Relaxed point defects in WLi3SeAs3Cs2 (Pc)

Each is one defect in a periodic cell, named by the atoms that it adds and removes. Nearby atoms may have rearranged, and its site needn't be the most stable one. Unless it was free, the lattice is the bulk crystal's, which may come from another functional.

One Se vacancy (As24Cs16Li24Se7W8), relaxed in r2SCAN:
79
Lattice="12.2379 0 0.0619 -18.3569 -12.2375 -0.0928 0.0025 0 -14.7538" pbc="T T T"
Li -15.394 -12.124 -14.772
Li -9.21 -12.193 -14.738
Li -5.996 -9.267 -14.735
Li -12.165 -9.171 -14.731
W -6.096 -6.164 -14.749
Li -9.139 -6.129 -14.706
W 0.004 -6.146 -14.741
Li -3.027 -6.042 -14.668
Li 0.054 -3.077 -14.68
Li -3.019 -3.006 -14.745
W 6.055 -0.001 -14.693
Li 6.124 -3.05 -14.614
Se -10.851 -10.833 -13.368
As -7.443 -7.581 -13.417
As -1.365 -7.497 -13.358
As 4.639 -1.345 -13.358
Se -4.705 -4.699 -13.333
Se 1.436 -4.72 -13.329
As -1.379 -1.368 -13.34
Cs -13.74 -10.604 -11.06
Cs -7.723 -10.642 -11.1
Cs -10.62 -7.664 -11.097
Cs -1.549 -4.494 -11.055
Cs 1.59 -1.595 -11.06
Cs -4.485 -7.611 -11.019
Cs 4.56 -4.516 -11.026
Cs 7.71 -1.56 -11.021
As -10.839 -10.853 -8.787
As -4.728 -10.851 -8.824
As -7.456 -7.457 -8.773
As -1.347 -1.353 -8.755
As -1.335 -7.467 -8.739
As -4.722 -4.726 -8.749
As 1.401 -4.735 -8.733
As 4.787 -1.351 -8.711
W -12.238 -12.198 -7.433
W -6.118 -12.193 -7.443
Li -12.175 -9.16 -7.379
Li -6.049 -9.159 -7.382
Li -3.059 -9.152 -7.39
Li -9.166 -9.142 -7.415
Li -9.153 -6.132 -7.364
W -6.119 -6.075 -7.397
W 0.005 -6.075 -7.375
Li -3.057 -3.024 -7.382
Li 3.067 -3.021 -7.352
Li -3.035 -6.135 -7.332
Li 0.061 -3.037 -7.334
Li 6.177 -3.039 -7.28
Li 3.079 -0.007 -7.336
Li 9.201 -0.02 -7.279
As -13.622 -10.825 -6.096
As -7.485 -10.823 -6.088
Se -10.811 -7.505 -6.013
Se -4.696 -7.512 -5.983
As -1.372 -4.702 -6.032
As 4.743 -4.707 -5.985
Se 1.421 -1.375 -5.98
Se 7.54 -1.385 -5.912
Cs -10.653 -10.663 -3.709
Cs -4.53 -10.672 -3.69
Cs -7.669 -7.718 -3.704
Cs -1.538 -7.687 -3.725
Cs -4.523 -4.554 -3.669
Cs 1.611 -4.546 -3.654
Cs -1.578 -1.596 -3.705
Cs 4.541 -1.577 -3.647
As -7.531 -10.808 -1.45
As -13.631 -10.834 -1.401
As -10.849 -7.493 -1.407
As -4.691 -7.5 -1.351
As -1.338 -4.764 -1.355
As 1.435 -1.417 -1.4
As 4.789 -4.792 -1.3
As 7.434 -1.357 -1.288
Li -2.83 -8.954 -0.227
W -0.167 -0.164 -0.214
Li -9.164 -9.22 -0.052
Li 3.028 -3.068 -0.005
